Relaxed structures: P4/nmm LaOBr(001) on P21/m TiS3(001)

5 cells of LaOBr(001) on 5 of TiS3(001), with [110] along [1-10]; the film is strained by +3.5% and −4.5% in the plane and +1.5% along its normal. The learned potential PET-MAD placed the film on the substrate, for up to three pairs of terminations. DFT then relaxed up to 6 Å on each side of the interface, with the rest of the substrate held and the rest of the film rigid, and the same atoms of each slab alone.

The interface (30 Br, 30 La, 30 O, 90 S and 30 Ti atoms), relaxed in r2SCAN+rVV10:
210
Lattice="3.4028 4.9879 0 -10.2085 9.9758 0 0 0 60.48" pbc="T T F"
S 0.845 1.92 6.777
S -2.547 4.876 6.773
S 0.856 4.876 6.773
S -5.961 6.908 6.777
S -2.558 6.908 6.777
S 0.845 6.908 6.777
S -9.353 9.864 6.773
S -5.95 9.864 6.773
S -2.547 9.864 6.773
S -5.961 11.896 6.777
Ti -0.851 0.904 8.273
Ti -4.253 5.892 8.273
Ti -0.851 5.892 8.273
Ti -7.656 10.88 8.273
Ti -4.253 10.88 8.273
S -0.85 3.399 9.173
S -7.656 8.387 9.173
S -4.253 8.387 9.173
S -0.85 8.387 9.173
S -7.656 13.374 9.173
S -5.954 5.888 10.036
S -2.551 5.888 10.036
S 0.852 5.888 10.036
S -9.357 10.876 10.036
S -5.954 10.876 10.036
Ti -2.552 3.394 10.932
Ti 0.851 3.394 10.932
Ti -5.955 8.382 10.932
Ti -2.552 8.382 10.932
Ti -5.955 13.37 10.932
S -0.851 2.369 12.421
S -4.254 4.398 12.448
S -0.851 4.398 12.448
S 2.552 4.398 12.448
S -4.254 7.357 12.421
S -0.851 7.357 12.421
S -7.656 9.386 12.448
S -4.254 9.386 12.448
S -7.656 12.345 12.421
S -4.253 12.345 12.421
S -2.552 3.06 15.51
S 0.851 3.06 15.51
S -5.955 6.018 15.483
S -2.552 6.018 15.483
S 0.851 6.018 15.483
S -5.955 8.047 15.51
S -2.552 8.047 15.51
S -9.358 11.006 15.483
S -5.955 11.006 15.483
S -5.955 13.035 15.51
Ti -0.851 2.034 16.999
Ti -4.253 7.022 16.999
Ti -0.851 7.022 16.999
Ti -7.656 12.01 16.999
Ti -4.254 12.01 16.999
S -4.253 4.531 17.896
S -0.851 4.532 17.896
S 2.552 4.531 17.896
S -7.656 9.519 17.896
S -4.254 9.519 17.896
S 0.851 2.034 18.772
S -5.955 7.022 18.772
S -2.552 7.022 18.772
S 0.851 7.022 18.772
S -5.955 12.009 18.772
Ti -2.552 4.531 19.669
Ti 0.851 4.531 19.669
Ti -9.358 9.519 19.669
Ti -5.955 9.519 19.669
Ti -2.552 9.519 19.669
S -0.851 3.506 21.158
S -4.254 5.535 21.185
S -0.851 5.535 21.185
S 2.552 5.535 21.185
S -7.656 8.494 21.158
S -4.253 8.494 21.158
S -0.851 8.494 21.158
S -7.656 10.523 21.185
S -4.254 10.523 21.185
S -7.656 13.481 21.158
S 0.851 2.167 24.219
S -2.552 4.196 24.247
S 0.851 4.196 24.247
S -5.955 7.155 24.219
S -2.552 7.155 24.219
S 0.851 7.155 24.219
S -9.358 9.184 24.247
S -5.955 9.184 24.247
S -2.552 9.184 24.247
S -5.955 12.143 24.219
Ti -0.851 3.171 25.736
Ti -7.656 8.159 25.736
Ti -4.254 8.159 25.736
Ti -0.851 8.159 25.736
Ti -7.656 13.147 25.736
S -4.261 5.665 26.604
S -0.843 5.67 26.604
S 2.562 5.669 26.632
S -7.656 10.653 26.649
S -4.264 10.651 26.632
S -2.555 3.168 27.498
S 0.85 3.167 27.504
S -5.953 8.162 27.505
S -2.549 8.161 27.499
S -5.955 13.146 27.511
Ti -2.552 5.667 28.358
Ti 0.844 5.67 28.386
Ti -2.545 10.65 28.385
Ti -9.363 10.653 28.422
Ti -5.951 10.65 28.422
S -0.869 4.623 29.806
S -4.236 6.701 29.818
S 2.525 4.63 29.868
S -4.241 4.667 29.885
S -0.86 6.657 29.9
S -7.658 9.637 29.942
S -7.656 11.671 29.927
S -4.229 11.689 29.864
S -0.865 1.675 29.951
S -4.237 9.656 29.954
Br -0.16 4.236 33.141
Br -4.992 7.209 33.139
Br -9.698 10.222 33.129
Br -5.659 11.201 33.126
Br -0.875 8.215 33.159
La -2.575 5.724 34.72
La 1.514 6.719 34.713
La -7.343 8.719 34.709
La -3.262 9.716 34.712
La -8.016 12.705 34.713
O 0.149 2.232 35.907
O -2.231 3.729 35.919
O 1.854 4.729 35.92
O -4.618 5.226 35.91
O -0.532 6.222 35.91
O -2.919 7.718 35.919
O -5.299 9.215 35.906
O -7.679 10.711 35.923
O -3.601 11.707 35.919
O -5.977 13.206 35.906
La -0.19 4.228 37.118
La -4.961 7.22 37.117
La -0.873 8.218 37.115
La -9.719 10.213 37.119
La -5.638 11.21 37.119
Br -2.575 5.723 38.632
Br 1.508 6.721 38.632
Br -7.339 8.716 38.632
Br -3.256 9.714 38.632
Br -8.02 12.707 38.632
Br -0.193 4.229 40.699
Br -4.957 7.222 40.699
Br -0.873 8.219 40.699
Br -9.721 10.215 40.699
Br -5.637 11.212 40.699
La -2.574 5.726 42.215
La 1.509 6.723 42.215
La -7.338 8.718 42.215
La -3.255 9.716 42.215
La -8.019 12.709 42.215
O 0.147 2.233 43.413
O -2.235 3.729 43.426
O 1.848 4.727 43.426
O -4.617 5.226 43.413
O -0.533 6.224 43.413
O -2.916 7.719 43.426
O -5.297 9.216 43.413
O -7.68 10.712 43.426
O -3.596 11.71 43.426
O -5.978 13.207 43.413
La -0.192 4.229 44.623
La -4.956 7.222 44.623
La -0.873 8.22 44.623
La -9.72 10.215 44.623
La -5.637 11.213 44.623
Br -2.575 5.723 46.141
Br 1.508 6.721 46.141
Br -7.339 8.716 46.141
Br -3.256 9.714 46.141
Br -8.02 12.707 46.141
Br -0.193 4.229 48.208
Br -4.957 7.222 48.208
Br -0.873 8.219 48.208
Br -9.721 10.215 48.208
Br -5.637 11.212 48.208
La -2.577 5.724 49.717
La 1.507 6.722 49.717
La -7.341 8.717 49.717
La -3.257 9.715 49.717
La -8.021 12.707 49.717
O 0.152 2.231 50.922
O -2.232 3.729 50.935
O 1.851 4.727 50.935
O -4.612 5.224 50.922
O -0.528 6.221 50.922
O -2.913 7.72 50.935
O -5.292 9.214 50.922
O -7.677 10.713 50.935
O -3.593 11.71 50.935
O -5.973 13.204 50.922
La -0.194 4.226 52.132
La -4.958 7.219 52.132
La -0.875 8.216 52.132
La -9.722 10.211 52.132
La -5.638 11.209 52.132
Br -2.578 5.722 53.734
Br 1.506 6.72 53.734
Br -7.341 8.715 53.734
Br -3.258 9.712 53.734
Br -8.022 12.705 53.734

The strained slab of P4/nmm LaOBr(001) alone (30 Br, 30 La and 30 O atoms), relaxed in r2SCAN+rVV10:
90
Lattice="3.4028 4.9879 0 -10.2085 9.9758 0 0 0 34.56" pbc="T T F"
Br -0.195 4.229 6.967
Br -4.96 7.221 6.967
Br -0.876 8.219 6.966
Br -9.724 10.213 6.966
Br -5.641 11.211 6.966
La -2.577 5.726 8.57
La 1.506 6.723 8.569
La -7.341 8.72 8.569
La -3.257 9.717 8.57
La -8.022 12.709 8.569
O 0.146 2.234 9.765
O -2.236 3.73 9.779
O 1.847 4.728 9.779
O -4.618 5.227 9.766
O -0.535 6.224 9.766
O -2.917 7.721 9.779
O -5.298 9.217 9.766
O -7.681 10.713 9.779
O -3.597 11.712 9.779
O -5.979 13.207 9.766
La -0.195 4.23 10.977
La -4.958 7.224 10.977
La -0.875 8.22 10.977
La -9.723 10.215 10.976
La -5.639 11.214 10.977
Br -2.578 5.724 12.495
Br 1.505 6.722 12.495
Br -7.342 8.717 12.495
Br -3.259 9.714 12.495
Br -8.023 12.707 12.495
Br -0.196 4.23 14.562
Br -4.96 7.223 14.562
Br -0.877 8.22 14.562
Br -9.724 10.215 14.562
Br -5.641 11.213 14.562
La -2.577 5.726 16.078
La 1.506 6.724 16.078
La -7.341 8.719 16.078
La -3.258 9.717 16.078
La -8.022 12.71 16.078
O 0.144 2.234 17.276
O -2.238 3.73 17.289
O 1.845 4.727 17.289
O -4.62 5.227 17.276
O -0.536 6.224 17.276
O -2.919 7.72 17.289
O -5.3 9.217 17.276
O -7.683 10.713 17.289
O -3.599 11.71 17.289
O -5.981 13.207 17.276
La -0.195 4.23 18.486
La -4.959 7.223 18.486
La -0.876 8.22 18.486
La -9.723 10.216 18.486
La -5.64 11.213 18.486
Br -2.578 5.724 20.003
Br 1.505 6.722 20.003
Br -7.342 8.717 20.003
Br -3.259 9.714 20.003
Br -8.023 12.707 20.003
Br -0.196 4.23 22.07
Br -4.96 7.223 22.07
Br -0.877 8.22 22.07
Br -9.724 10.215 22.07
Br -5.641 11.213 22.07
La -2.58 5.725 23.58
La 1.503 6.723 23.58
La -7.344 8.718 23.58
La -3.261 9.715 23.58
La -8.025 12.708 23.58
O 0.149 2.232 24.785
O -2.235 3.73 24.797
O 1.848 4.728 24.797
O -4.615 5.224 24.785
O -0.531 6.222 24.785
O -2.916 7.721 24.797
O -5.295 9.215 24.785
O -7.68 10.713 24.797
O -3.596 11.711 24.797
O -5.976 13.205 24.785
La -0.197 4.227 25.995
La -4.961 7.22 25.995
La -0.878 8.217 25.995
La -9.725 10.212 25.995
La -5.642 11.21 25.995
Br -2.581 5.723 27.597
Br 1.503 6.72 27.597
Br -7.345 8.716 27.597
Br -3.261 9.713 27.597
Br -8.025 12.706 27.597
